Relaxed structures from a DFT study of the (0001) twin boundary in WC-type MoP

They can include metastable forms and reference structures, such as a clean host or a free molecule. Learned potentials proposed many of the starting structures, and made any amorphous part.

One form of the boundary (MoP), relaxed in r2SCAN:
{"group": "P6_3/mmc", "cell": {"a": 3.235, "c": 25.453}, "sites": [["Mo", "2a", 0, 0, 0], ["Mo", "2b", 0, 0, 0.25], ["Mo", "4e", 0, 0, 0.125], ["P", "4f", "1/3", "2/3", 0.0632], ["P", "4f", "1/3", "2/3", 0.1878]]}

The cleaved cell (8 Mo and 8 P atoms), relaxed in r2SCAN:
16
Lattice="3.2352 0 0 -1.6176 2.8018 0 0 0 38.453" pbc="T T F"
Mo 3.232 0.003 7.342
P -0.003 1.871 8.736
Mo 3.232 0.003 10.422
P -0.003 1.871 12
Mo 3.232 0.003 13.609
P -0.003 1.871 15.197
Mo 3.232 0.003 16.801
P -0.003 1.871 18.379
Mo 3.232 0.003 19.984
P 1.615 0.937 21.605
Mo 3.232 0.003 23.165
P 1.615 0.937 24.772
Mo 3.232 0.003 26.348
P 1.615 0.937 27.925
Mo 3.232 0.003 29.553
P 1.615 0.937 31.112

The cleaved cell (5 Mo and 5 P atoms), relaxed in r2SCAN:
10
Lattice="1.6176 -2.8018 0 1.6176 2.8018 0 0 0 28.9065" pbc="T T F"
Mo 0.005 0.003 7.35
P 1.623 0.937 8.746
Mo 0.005 0.003 10.429
P 1.623 0.937 12.013
Mo 0.005 0.003 13.611
P 1.623 0.937 15.206
Mo 0.005 0.003 16.791
P 1.623 0.937 18.369
Mo 0.005 0.003 19.998
P 1.623 0.937 21.557
